Relaxed crystal structures

HgO (Pm-3m), relaxed in r2SCAN:
{"group": "Pm-3m", "cell": {"a": 2.979}, "sites": [["Hg", "1a", 0, 0, 0], ["O", "1b", 0.5, 0.5, 0.5]]}

NaO (Pm-3m), relaxed in r2SCAN:
{"group": "Pm-3m", "cell": {"a": 2.823}, "sites": [["Na", "1a", 0, 0, 0], ["O", "1b", 0.5, 0.5, 0.5]]}

InO (Pm-3m), relaxed in r2SCAN:
{"group": "Pm-3m", "cell": {"a": 3.019}, "sites": [["In", "1a", 0, 0, 0], ["O", "1b", 0.5, 0.5, 0.5]]}
